Relaxed structures from a DFT study of an adlayer of SiH3 on Mo/Si-terminated tetragonal MoSi2(110)

They can include metastable forms and reference structures, such as a clean host or a free molecule. Learned potentials proposed many of the starting structures, and made any amorphous part.

A slab (H27Mo28Si65), relaxed in rev-vdW-DF2 with the first 42 atoms held:
120
Lattice="12.0174 0 0 -6.0044 10.4182 0 0 0 25" pbc="T T F"
Si 10.746 0.245 6
Mo 8.155 0.744 6
Si 5.564 1.243 6
Si 3.021 1.733 6
Mo 0.43 2.232 6
Si 9.857 2.732 6
Si 7.314 3.222 6
Mo 4.723 3.721 6
Si 2.132 4.22 6
Si -0.411 4.71 6
Mo -3.002 5.209 6
Si 6.424 5.708 6
Si 3.881 6.198 6
Mo 1.29 6.697 6
Si -1.301 7.197 6
Si -3.844 7.686 6
Mo 5.583 8.186 6
Si 2.992 8.685 6
Si 0.449 9.175 6
Mo -2.142 9.674 6
Si -4.733 10.173 6
Mo 0 0 8.274
Si 9.426 0.499 8.274
Si 6.884 0.989 8.274
Mo 4.293 1.488 8.274
Si 1.702 1.988 8.274
Si -0.841 2.477 8.274
Mo 8.585 2.977 8.274
Si 5.994 3.476 8.274
Si 3.451 3.966 8.274
Mo 0.86 4.465 8.274
Si -1.731 4.964 8.274
Si 7.744 5.454 8.274
Mo 5.153 5.953 8.274
Si 2.562 6.452 8.274
Si 0.019 6.942 8.274
Mo -2.572 7.441 8.274
Si 6.854 7.941 8.274
Si 4.312 8.431 8.274
Mo 1.721 8.93 8.274
Si -0.871 9.429 8.274
Si -3.413 9.919 8.274
Si 10.711 0.248 10.544
Mo 8.155 0.737 10.504
Mo 0.432 2.23 10.508
Si 2.151 4.224 10.547
Si 6.443 5.705 10.545
Si 3.86 6.224 10.541
Mo 1.314 6.692 10.478
Si -3.855 7.686 10.544
Mo 5.589 8.192 10.502
Si -4.732 10.161 10.543
Si 5.581 1.235 10.595
Si 3.005 1.737 10.555
Si 9.873 2.734 10.553
Si 7.304 3.211 10.57
Mo 4.74 3.726 10.571
Si -0.405 4.718 10.585
Mo -2.982 5.198 10.55
Si -1.253 7.187 10.587
Si 3.001 8.687 10.552
Si 0.456 9.163 10.575
Mo -2.153 9.673 10.564
Mo 8.578 2.999 12.734
Mo 5.126 6.007 12.71
Mo -2.585 7.447 12.723
Si -0.805 9.424 12.749
Mo 5.991 10.401 12.73
Si 9.375 0.548 12.772
Mo 4.238 1.504 12.788
Si 1.658 1.989 12.804
Si -0.859 2.437 12.785
Si 3.429 3.997 12.801
Mo 0.866 4.411 12.782
Si 7.729 5.5 12.761
Si 2.464 6.443 12.781
Si 6.842 7.93 12.761
Mo 1.735 8.932 12.784
Si 6.014 3.39 12.896
Si -1.64 5.082 12.895
Si 4.29 8.435 12.893
Si -3.46 9.957 12.853
Si 6.883 0.997 13.301
Si 0.004 6.998 13.507
H 0.406 0.31 14.443
H 4.547 1.041 14.491
H 0.39 4.582 14.489
H 5.022 6.314 14.52
H -2.765 7.191 14.532
H 1.354 9.008 14.528
H 8.448 2.908 14.578
Si 9.576 4.045 14.887
Si 5.581 4.772 14.856
Si -2.96 8.804 14.879
Si 5.078 9.681 15.001
Si 2.898 8.438 15.078
Si 3.175 1.831 15.17
Si 1.659 3.678 15.202
H 2.957 6.969 15.395
H 6.884 5.019 15.544
H 2.368 0.615 15.582
Si 6.909 1.18 15.649
H -1.355 3.271 15.564
H 10.329 0.381 15.673
H -4.178 8.612 15.717
H -1.813 9.223 15.727
H 4.595 4.33 15.876
H 2.429 4.759 15.894
H 8.859 4.876 15.895
Si -0.161 6.927 15.903
H 6.409 2.553 15.997
H 5.851 8.939 16.044
H 8.295 1.075 16.2
H 0.664 3.192 16.223
H 6.041 0.174 16.344
H -1.53 6.503 16.339
H 3.988 2.119 16.405
H 2.53 9.08 16.386
H 0.797 5.973 16.532
H 0.109 8.259 16.522

A slab (H27Mo28Si65), relaxed in rev-vdW-DF2 with the first 42 atoms held:
120
Lattice="12.0174 0 0 -6.0044 10.4182 0 0 0 25" pbc="T T F"
Si 10.746 0.245 6
Mo 8.155 0.744 6
Si 5.564 1.243 6
Si 3.021 1.733 6
Mo 0.43 2.232 6
Si 9.857 2.732 6
Si 7.314 3.222 6
Mo 4.723 3.721 6
Si 2.132 4.22 6
Si -0.411 4.71 6
Mo -3.002 5.209 6
Si 6.424 5.708 6
Si 3.881 6.198 6
Mo 1.29 6.697 6
Si -1.301 7.197 6
Si -3.844 7.686 6
Mo 5.583 8.186 6
Si 2.992 8.685 6
Si 0.449 9.175 6
Mo -2.142 9.674 6
Si -4.733 10.173 6
Mo 0 0 8.274
Si 9.426 0.499 8.274
Si 6.884 0.989 8.274
Mo 4.293 1.488 8.274
Si 1.702 1.988 8.274
Si -0.841 2.477 8.274
Mo 8.585 2.977 8.274
Si 5.994 3.476 8.274
Si 3.451 3.966 8.274
Mo 0.86 4.465 8.274
Si -1.731 4.964 8.274
Si 7.744 5.454 8.274
Mo 5.153 5.953 8.274
Si 2.562 6.452 8.274
Si 0.019 6.942 8.274
Mo -2.572 7.441 8.274
Si 6.854 7.941 8.274
Si 4.312 8.431 8.274
Mo 1.721 8.93 8.274
Si -0.871 9.429 8.274
Si -3.413 9.919 8.274
Mo 8.156 0.755 10.547
Mo 0.435 2.223 10.497
Mo 4.724 3.717 10.526
Si 2.146 4.21 10.533
Mo 9.007 5.186 10.529
Si 3.867 6.197 10.539
Mo 1.302 6.707 10.493
Mo 5.586 8.181 10.499
Mo -2.134 9.685 10.531
Si 10.736 0.248 10.553
Si 5.56 1.243 10.588
Si 3.017 1.727 10.585
Si 9.874 2.732 10.574
Si 7.303 3.224 10.559
Si -0.42 4.721 10.555
Si 6.426 5.71 10.554
Si -1.276 7.196 10.586
Si -3.85 7.694 10.56
Si 3.012 8.679 10.552
Si 0.445 9.163 10.572
Si -4.714 10.171 10.578
Mo 12.011 0 12.719
Mo 0.848 4.466 12.67
Mo 5.154 6.006 12.746
Mo -2.586 7.434 12.724
Si 9.463 0.511 12.812
Si 6.911 0.984 12.816
Mo 4.287 1.475 12.841
Si 1.662 2.003 12.82
Si -1.721 4.984 12.796
Si 7.75 5.507 12.799
Si 2.529 6.456 12.756
Si 6.873 8.001 12.812
Mo 1.751 8.912 12.777
Mo 8.574 2.994 12.855
Si 5.963 3.471 12.904
Si 3.398 4.04 12.919
Si 4.341 8.451 12.857
Si -0.872 9.345 12.924
Si -3.423 9.888 12.908
Si -0.786 2.488 12.972
Si -0.032 6.909 13.118
H 5.631 5.722 14.435
H 1.404 9.328 14.475
H -0.728 2.529 14.709
H 5.91 3.529 14.685
H 3.359 4.141 14.693
H -0.735 9.288 14.749
H 0.005 6.794 14.855
Si 4.999 0.386 15.04
Si 3.583 2.599 15.023
Si 0.617 5.241 15.023
Si 9.745 2.512 15.076
Si 7.439 3.601 15.062
Si 4.526 6.83 15.176
Si 2.723 8.502 15.212
Si 0.52 0.016 15.258
Si -2.849 7.253 15.301
H -4.036 10.05 15.505
H 6.366 0.748 15.551
H 2.229 2.342 15.599
H 7.433 4.991 15.614
H 9.638 1.181 15.735
H -4.261 7.451 15.784
H -0.493 4.766 15.907
H 1.73 5.626 15.94
H -2.453 5.93 15.89
H 3.292 9.713 15.877
H 0.406 1.343 15.963
H 3.895 5.734 15.997
H 5.609 7.385 16.041
H -2.029 8.231 16.095
H 5.757 9.509 16.141
H 4.08 0.269 16.221
H 7.428 2.653 16.234
H 4.542 2.79 16.17
H 9.775 3.552 16.166
H 1.791 7.911 16.233

A slab (H27Mo28Si65), relaxed in rev-vdW-DF2 with the first 42 atoms held:
120
Lattice="12.0174 0 0 -6.0044 10.4182 0 0 0 25" pbc="T T F"
Si 10.746 0.245 6
Mo 8.155 0.744 6
Si 5.564 1.243 6
Si 3.021 1.733 6
Mo 0.43 2.232 6
Si 9.857 2.732 6
Si 7.314 3.222 6
Mo 4.723 3.721 6
Si 2.132 4.22 6
Si -0.411 4.71 6
Mo -3.002 5.209 6
Si 6.424 5.708 6
Si 3.881 6.198 6
Mo 1.29 6.697 6
Si -1.301 7.197 6
Si -3.844 7.686 6
Mo 5.583 8.186 6
Si 2.992 8.685 6
Si 0.449 9.175 6
Mo -2.142 9.674 6
Si -4.733 10.173 6
Mo 0 0 8.274
Si 9.426 0.499 8.274
Si 6.884 0.989 8.274
Mo 4.293 1.488 8.274
Si 1.702 1.988 8.274
Si -0.841 2.477 8.274
Mo 8.585 2.977 8.274
Si 5.994 3.476 8.274
Si 3.451 3.966 8.274
Mo 0.86 4.465 8.274
Si -1.731 4.964 8.274
Si 7.744 5.454 8.274
Mo 5.153 5.953 8.274
Si 2.562 6.452 8.274
Si 0.019 6.942 8.274
Mo -2.572 7.441 8.274
Si 6.854 7.941 8.274
Si 4.312 8.431 8.274
Mo 1.721 8.93 8.274
Si -0.871 9.429 8.274
Si -3.413 9.919 8.274
Si 10.719 0.248 10.541
Mo 8.157 0.735 10.498
Mo 0.433 2.237 10.504
Si 9.874 2.732 10.537
Si 7.303 3.2 10.531
Si 2.137 4.229 10.53
Si 6.437 5.715 10.533
Si 3.857 6.225 10.539
Mo 1.309 6.693 10.493
Mo 5.592 8.195 10.528
Mo -2.135 9.676 10.541
Si -4.728 10.168 10.535
Si 5.582 1.225 10.593
Si 3.007 1.736 10.554
Mo 4.724 3.717 10.556
Si -0.405 4.719 10.591
Mo -2.984 5.209 10.571
Si -1.261 7.195 10.595
Si -3.857 7.693 10.597
Si 2.997 8.69 10.551
Si 0.452 9.17 10.589
Mo -0.005 0.013 12.716
Mo 8.565 2.966 12.705
Si 7.698 5.459 12.741
Mo 5.135 5.963 12.694
Si 9.363 0.539 12.772
Mo 4.239 1.519 12.812
Si 1.673 1.962 12.818
Si -0.879 2.426 12.762
Si 6.037 3.399 12.757
Si 3.395 3.989 12.75
Mo 0.856 4.394 12.791
Si 2.477 6.43 12.789
Mo -2.578 7.463 12.789
Mo 1.725 8.929 12.791
Si -0.858 9.422 12.796
Si -3.413 9.905 12.763
Si -1.675 5.026 12.888
Si 4.277 8.428 12.879
Si 6.841 7.966 13.001
Si 6.879 0.991 13.365
Si -0.003 6.985 13.381
H 0.352 0.332 14.453
H 4.516 0.888 14.461
H 8.415 2.761 14.523
H 0.388 4.607 14.5
H 5.197 6.257 14.509
H 1.331 8.922 14.537
H -2.499 7.322 14.635
Si 4.987 4.618 14.75
Si 9.367 4.06 14.876
Si 5.063 9.664 14.94
Si -4.04 7.728 15.005
Si 2.9 8.327 15.028
Si 3.112 1.658 15.169
Si 1.269 3.269 15.161
H 3.047 6.848 15.263
H 10.147 0.29 15.521
H 6.15 4.227 15.603
H 3.77 4.529 15.612
H 2.48 0.396 15.666
Si 6.84 1.008 15.716
H 0.152 2.445 15.722
H -1.586 3.399 15.68
Si -0.27 6.957 15.731
H 8.499 4.836 15.798
H 7.486 6.566 15.805
H -3.775 8.881 15.906
H -1.208 5.848 16.11
H 5.808 9.007 16.062
H -0.872 8.246 16.197
H -0.05 10.334 16.234
H 8.221 0.809 16.257
H 3.916 2.169 16.331
H 6.353 2.298 16.285
H 1.702 4.152 16.302
H 2.582 8.886 16.386
H 0.99 6.733 16.509

A slab (H27Mo28Si65), relaxed in rev-vdW-DF2 with the first 42 atoms held:
120
Lattice="12.0174 0 0 -6.0044 10.4182 0 0 0 25" pbc="T T F"
Si 10.746 0.245 6
Mo 8.155 0.744 6
Si 5.564 1.243 6
Si 3.021 1.733 6
Mo 0.43 2.232 6
Si 9.857 2.732 6
Si 7.314 3.222 6
Mo 4.723 3.721 6
Si 2.132 4.22 6
Si -0.411 4.71 6
Mo -3.002 5.209 6
Si 6.424 5.708 6
Si 3.881 6.198 6
Mo 1.29 6.697 6
Si -1.301 7.197 6
Si -3.844 7.686 6
Mo 5.583 8.186 6
Si 2.992 8.685 6
Si 0.449 9.175 6
Mo -2.142 9.674 6
Si -4.733 10.173 6
Mo 0 0 8.274
Si 9.426 0.499 8.274
Si 6.884 0.989 8.274
Mo 4.293 1.488 8.274
Si 1.702 1.988 8.274
Si -0.841 2.477 8.274
Mo 8.585 2.977 8.274
Si 5.994 3.476 8.274
Si 3.451 3.966 8.274
Mo 0.86 4.465 8.274
Si -1.731 4.964 8.274
Si 7.744 5.454 8.274
Mo 5.153 5.953 8.274
Si 2.562 6.452 8.274
Si 0.019 6.942 8.274
Mo -2.572 7.441 8.274
Si 6.854 7.941 8.274
Si 4.312 8.431 8.274
Mo 1.721 8.93 8.274
Si -0.871 9.429 8.274
Si -3.413 9.919 8.274
Si 10.72 0.25 10.538
Mo 8.167 0.744 10.495
Mo 0.433 2.226 10.513
Si 9.872 2.729 10.539
Si -0.388 4.721 10.536
Mo 9.015 5.207 10.541
Si 6.422 5.702 10.517
Mo 1.306 6.701 10.492
Mo 5.595 8.194 10.505
Si 3.003 8.686 10.55
Si -4.728 10.164 10.548
Si 5.588 1.231 10.604
Si 3.01 1.734 10.565
Si 7.295 3.199 10.56
Mo 4.722 3.719 10.561
Si 2.157 4.226 10.56
Si 3.851 6.207 10.558
Si -1.266 7.198 10.602
Si -3.856 7.684 10.568
Si 0.469 9.174 10.588
Mo -2.15 9.657 10.585
Mo 8.618 3.033 12.728
Si -1.621 5.007 12.692
Si 7.655 5.484 12.728
Mo 5.138 5.985 12.713
Mo 5.98 10.411 12.748
Si 9.389 0.54 12.777
Mo 4.249 1.475 12.793
Si 1.658 1.977 12.821
Si -0.858 2.467 12.777
Si 6.017 3.416 12.802
Mo 0.86 4.426 12.753
Si 2.485 6.469 12.793
Mo -2.6 7.381 12.79
Si 6.8 7.941 12.793
Si 4.305 8.419 12.787
Mo 1.767 8.956 12.799
Si -0.789 9.415 12.779
Si -3.447 9.947 12.878
Si 3.422 3.933 12.965
Si 6.894 1.027 13.377
Si 0.032 6.977 13.441
H 0.478 0.261 14.442
H 4.531 1.014 14.501
H 0.391 4.703 14.458
H 5.296 6.327 14.518
H 1.392 8.94 14.543
H 8.773 2.888 14.563
H -2.646 7.248 14.64
Si 8.906 4.559 14.707
Si 4.298 5.026 14.911
Si -3.113 8.8 14.943
Si 3.134 1.848 15.132
Si 1.239 3.387 15.157
Si 2.976 8.975 15.205
Si 4.966 10.277 15.18
H -1.846 4.647 15.499
H 2.431 0.589 15.629
H 0.078 2.57 15.638
H 7.804 5.048 15.606
H 3.106 5.638 15.562
H 3.374 7.589 15.597
H -4.42 8.544 15.622
H 10.559 1.198 15.716
Si 6.873 1.392 15.708
H 6.327 2.778 15.841
Si 0.027 7.078 15.813
H 5.152 4.372 15.941
H -2.06 9.188 15.914
H -0.071 8.505 16.231
H 8.233 1.421 16.327
H 3.924 2.285 16.332
H 1.57 4.253 16.34
H 1.316 6.553 16.346
H 5.738 9.624 16.299
H 2.284 9.471 16.445
H 5.997 0.454 16.483
H -1.083 6.338 16.492

A slab (H30Mo28Si66), relaxed in rev-vdW-DF2 with the first 42 atoms held:
124
Lattice="12.0174 0 0 -6.0044 10.4182 0 0 0 25" pbc="T T F"
Si 10.746 0.245 6
Mo 8.155 0.744 6
Si 5.564 1.243 6
Si 3.021 1.733 6
Mo 0.43 2.232 6
Si 9.857 2.732 6
Si 7.314 3.222 6
Mo 4.723 3.721 6
Si 2.132 4.22 6
Si -0.411 4.71 6
Mo -3.002 5.209 6
Si 6.424 5.708 6
Si 3.881 6.198 6
Mo 1.29 6.697 6
Si -1.301 7.197 6
Si -3.844 7.686 6
Mo 5.583 8.186 6
Si 2.992 8.685 6
Si 0.449 9.175 6
Mo -2.142 9.674 6
Si -4.733 10.173 6
Mo 0 0 8.274
Si 9.426 0.499 8.274
Si 6.884 0.989 8.274
Mo 4.293 1.488 8.274
Si 1.702 1.988 8.274
Si -0.841 2.477 8.274
Mo 8.585 2.977 8.274
Si 5.994 3.476 8.274
Si 3.451 3.966 8.274
Mo 0.86 4.465 8.274
Si -1.731 4.964 8.274
Si 7.744 5.454 8.274
Mo 5.153 5.953 8.274
Si 2.562 6.452 8.274
Si 0.019 6.942 8.274
Mo -2.572 7.441 8.274
Si 6.854 7.941 8.274
Si 4.312 8.431 8.274
Mo 1.721 8.93 8.274
Si -0.871 9.429 8.274
Si -3.413 9.919 8.274
Mo 8.158 0.746 10.514
Mo 0.452 2.233 10.488
Mo 4.73 3.715 10.529
Si 2.138 4.204 10.525
Si -0.419 4.69 10.539
Mo -2.99 5.208 10.523
Si 6.447 5.706 10.516
Si 3.885 6.208 10.521
Mo 1.301 6.692 10.519
Si 0.447 9.177 10.549
Mo -2.124 9.667 10.534
Si 10.742 0.277 10.558
Si 5.577 1.241 10.6
Si 3.009 1.706 10.554
Si 9.873 2.726 10.593
Si 7.301 3.198 10.559
Si -1.292 7.191 10.565
Si -3.833 7.71 10.566
Mo 5.588 8.191 10.572
Si 3.001 8.701 10.58
Si -4.72 10.179 10.598
Si 9.386 0.556 12.729
Si 1.626 1.936 12.74
Si 3.461 4.022 12.717
Mo 0.889 4.452 12.723
Si 7.731 5.518 12.746
Mo 5.17 5.924 12.738
Si -0.843 9.498 12.74
Mo 11.973 0.06 12.767
Mo 4.254 1.535 12.798
Mo 8.544 3.054 12.807
Si 6.011 3.445 12.785
Si -1.669 4.885 12.752
Si 2.606 6.429 12.762
Si 0.004 6.9 12.784
Mo -2.53 7.398 12.804
Si 6.92 8.018 12.797
Mo 1.703 8.865 12.77
Si 4.291 8.387 12.904
Si 6.85 1 13.377
Si -3.505 9.985 13.377
Si -0.903 2.495 13.474
H 1.043 3.685 14.319
H -1.845 8.167 14.27
H 8.99 2.617 14.448
H 4.664 6.186 14.428
H 1.896 9.268 14.494
H 0.052 0.101 14.611
H 4.418 1.249 14.587
Si 3.86 2.828 14.942
Si 4.876 9.403 14.913
Si 7.959 4.094 15.011
Si 1.679 5.224 14.992
H 3.143 4.605 15.122
Si 6.207 5.763 15.128
Si -2.25 6.542 15.123
Si 1.9 7.636 15.079
H 3.747 10.211 15.431
H -2.804 5.013 15.486
H -0.855 6.119 15.505
H 6.916 7.028 15.498
Si 6.752 0.697 15.723
Si -3.521 9.862 15.729
H 2.69 2.471 15.789
Si -0.823 2.573 15.846
H 4.957 3.375 15.774
H 3.138 7.887 15.899
H -0.058 9.874 15.915
H 0.745 7.8 16.026
H 5.554 8.682 16.022
H -4.324 8.698 16.185
H -2.128 9.69 16.244
H 8.108 0.479 16.315
H 0.56 2.227 16.288
H 7.935 3.375 16.335
H 1.133 4.845 16.339
H 1.889 0.644 16.381
H -1.133 3.925 16.396
H 5.439 5.417 16.377
H -2.82 7.109 16.381
H 10.249 1.622 16.507
H 6.091 1.761 16.539

A slab (H30Mo28Si66), relaxed in rev-vdW-DF2 with the first 42 atoms held:
124
Lattice="12.0174 0 0 -6.0044 10.4182 0 0 0 25" pbc="T T F"
Si 10.746 0.245 6
Mo 8.155 0.744 6
Si 5.564 1.243 6
Si 3.021 1.733 6
Mo 0.43 2.232 6
Si 9.857 2.732 6
Si 7.314 3.222 6
Mo 4.723 3.721 6
Si 2.132 4.22 6
Si -0.411 4.71 6
Mo -3.002 5.209 6
Si 6.424 5.708 6
Si 3.881 6.198 6
Mo 1.29 6.697 6
Si -1.301 7.197 6
Si -3.844 7.686 6
Mo 5.583 8.186 6
Si 2.992 8.685 6
Si 0.449 9.175 6
Mo -2.142 9.674 6
Si -4.733 10.173 6
Mo 0 0 8.274
Si 9.426 0.499 8.274
Si 6.884 0.989 8.274
Mo 4.293 1.488 8.274
Si 1.702 1.988 8.274
Si -0.841 2.477 8.274
Mo 8.585 2.977 8.274
Si 5.994 3.476 8.274
Si 3.451 3.966 8.274
Mo 0.86 4.465 8.274
Si -1.731 4.964 8.274
Si 7.744 5.454 8.274
Mo 5.153 5.953 8.274
Si 2.562 6.452 8.274
Si 0.019 6.942 8.274
Mo -2.572 7.441 8.274
Si 6.854 7.941 8.274
Si 4.312 8.431 8.274
Mo 1.721 8.93 8.274
Si -0.871 9.429 8.274
Si -3.413 9.919 8.274
Si 10.736 0.281 10.549
Mo 8.158 0.734 10.514
Mo 0.455 2.232 10.472
Mo 4.731 3.715 10.526
Si 2.139 4.204 10.519
Si -0.422 4.695 10.548
Mo -2.993 5.219 10.544
Si 6.456 5.695 10.54
Si 3.887 6.2 10.52
Mo 1.292 6.692 10.524
Si -4.734 10.178 10.541
Si 5.585 1.238 10.597
Si 3.007 1.725 10.552
Si 9.875 2.729 10.599
Si 7.309 3.197 10.566
Si -1.297 7.201 10.569
Si -3.841 7.688 10.567
Mo 5.583 8.186 10.556
Si 3.003 8.692 10.58
Si 0.452 9.183 10.569
Mo -2.133 9.669 10.554
Mo -0.017 0.05 12.726
Si 9.391 0.55 12.727
Si 1.588 1.997 12.744
Si 3.45 3.998 12.737
Mo 0.87 4.471 12.724
Mo 5.159 5.907 12.743
Si 2.605 6.41 12.743
Mo 4.25 1.528 12.792
Mo 8.544 3.008 12.793
Si 6 3.432 12.779
Si -1.695 4.845 12.816
Si -0.001 6.942 12.812
Mo -2.569 7.482 12.837
Si 6.862 7.95 12.769
Mo 1.745 8.848 12.787
Si -0.812 9.453 12.791
Si 7.768 5.489 12.887
Si 4.315 8.389 12.897
Si -3.469 10.013 12.89
Si 6.841 0.991 13.377
Si -0.921 2.43 13.517
H 0.607 3.952 14.403
H 4.627 6.196 14.422
H 4.243 0.986 14.515
H 8.837 2.595 14.485
H 2.055 9.251 14.496
H 0.19 0.063 14.55
H -3.632 10.142 14.65
H -1.618 4.877 14.802
Si 5 9.396 14.902
Si 3.608 2.537 14.992
Si 1.708 5.186 15.001
Si -1.799 6.397 14.987
Si -3.078 8.703 15.019
Si 7.741 3.835 15.113
H 3.086 4.295 15.086
Si 2.108 7.606 15.098
Si 6.044 5.554 15.182
H -0.355 6.705 15.325
H 2.261 2.123 15.512
H 3.897 10.209 15.481
H 3.513 7.713 15.639
H -0.028 9.623 15.594
Si 6.628 0.549 15.728
H 6.842 2.762 15.7
H 6.635 6.763 15.819
H -4.274 8.31 15.808
Si -0.915 2.412 15.927
H 5.731 8.695 15.989
H -2.016 9.146 15.977
H 4.493 2.841 16.143
H 8.712 4.125 16.218
H 5.154 4.994 16.259
H -2.536 6.497 16.301
H 1.252 7.917 16.29
H 7.974 0.366 16.359
H 0.265 1.608 16.385
H 1.187 4.821 16.365
H 9.874 1.778 16.491
H -0.797 3.748 16.584
H 5.756 1.246 16.725

A slab (H30Mo28Si66), relaxed in rev-vdW-DF2 with the first 42 atoms held:
124
Lattice="12.0174 0 0 -6.0044 10.4182 0 0 0 25" pbc="T T F"
Si 10.746 0.245 6
Mo 8.155 0.744 6
Si 5.564 1.243 6
Si 3.021 1.733 6
Mo 0.43 2.232 6
Si 9.857 2.732 6
Si 7.314 3.222 6
Mo 4.723 3.721 6
Si 2.132 4.22 6
Si -0.411 4.71 6
Mo -3.002 5.209 6
Si 6.424 5.708 6
Si 3.881 6.198 6
Mo 1.29 6.697 6
Si -1.301 7.197 6
Si -3.844 7.686 6
Mo 5.583 8.186 6
Si 2.992 8.685 6
Si 0.449 9.175 6
Mo -2.142 9.674 6
Si -4.733 10.173 6
Mo 0 0 8.274
Si 9.426 0.499 8.274
Si 6.884 0.989 8.274
Mo 4.293 1.488 8.274
Si 1.702 1.988 8.274
Si -0.841 2.477 8.274
Mo 8.585 2.977 8.274
Si 5.994 3.476 8.274
Si 3.451 3.966 8.274
Mo 0.86 4.465 8.274
Si -1.731 4.964 8.274
Si 7.744 5.454 8.274
Mo 5.153 5.953 8.274
Si 2.562 6.452 8.274
Si 0.019 6.942 8.274
Mo -2.572 7.441 8.274
Si 6.854 7.941 8.274
Si 4.312 8.431 8.274
Mo 1.721 8.93 8.274
Si -0.871 9.429 8.274
Si -3.413 9.919 8.274
Si 10.749 0.282 10.546
Mo 8.152 0.746 10.548
Mo 0.449 2.237 10.48
Si 2.142 4.202 10.539
Si -0.415 4.694 10.545
Mo -2.989 5.212 10.51
Si 6.446 5.708 10.52
Si 3.884 6.203 10.534
Mo 1.304 6.688 10.511
Si 0.439 9.168 10.54
Mo -2.126 9.66 10.518
Si 5.573 1.236 10.584
Si 3.001 1.707 10.554
Si 9.882 2.727 10.596
Si 7.312 3.208 10.585
Mo 4.725 3.714 10.554
Si -1.289 7.186 10.552
Si -3.841 7.711 10.563
Mo 5.583 8.193 10.569
Si 3.003 8.696 10.573
Si -4.719 10.179 10.602
Si 9.428 0.513 12.731
Si 1.618 1.971 12.741
Mo 0.88 4.493 12.73
Si 7.731 5.514 12.744
Mo 1.705 8.877 12.748
Si -0.878 9.475 12.747
Mo 11.971 0.062 12.766
Mo 4.247 1.485 12.757
Mo 8.554 3.042 12.79
Si 6.013 3.441 12.81
Si 3.449 4.024 12.777
Si -1.685 4.907 12.754
Mo 5.181 5.931 12.758
Si 2.6 6.441 12.765
Si 0.004 6.912 12.77
Mo -2.541 7.413 12.77
Si 6.918 8.011 12.795
Si 4.29 8.366 12.904
Si 6.773 0.96 13.165
Si -0.845 2.549 13.429
Si -3.528 10.001 13.364
H 8.983 1.721 13.965
H -1.764 8.401 14.049
H 0.88 4.001 14.443
H 1.94 9.383 14.435
H 4.687 6.162 14.458
H 0.07 0.083 14.616
H 4.322 1.328 14.595
Si 3.683 2.837 14.878
Si 4.892 9.393 14.913
Si 8.096 4.116 14.996
Si 1.587 5.411 15.115
Si 6.252 5.695 15.144
Si -2.274 6.601 15.112
Si 1.727 7.791 15.134
H 3.013 4.911 15.338
H 2.32 2.603 15.416
H -2.654 5.077 15.437
Si 6.802 0.959 15.508
H -0.854 6.335 15.54
H 3.77 10.191 15.457
H 6.857 6.982 15.607
Si -3.408 9.87 15.723
Si -0.86 2.557 15.807
H 3.005 7.977 15.92
H 6.353 2.3 15.996
H 4.596 3.295 15.95
H 5.561 8.628 15.996
H -0.151 10.352 16.033
H 8.145 0.699 16.111
H 0.622 8.195 16.065
H -2.03 9.445 16.118
H 0.481 2.08 16.267
H 8.279 3.482 16.35
H 5.48 5.21 16.342
H -2.926 7.149 16.337
H -4.374 8.897 16.304
H 2.339 0.765 16.386
H 10.135 1.663 16.422
H -1.067 3.917 16.384
H 0.932 5.034 16.413
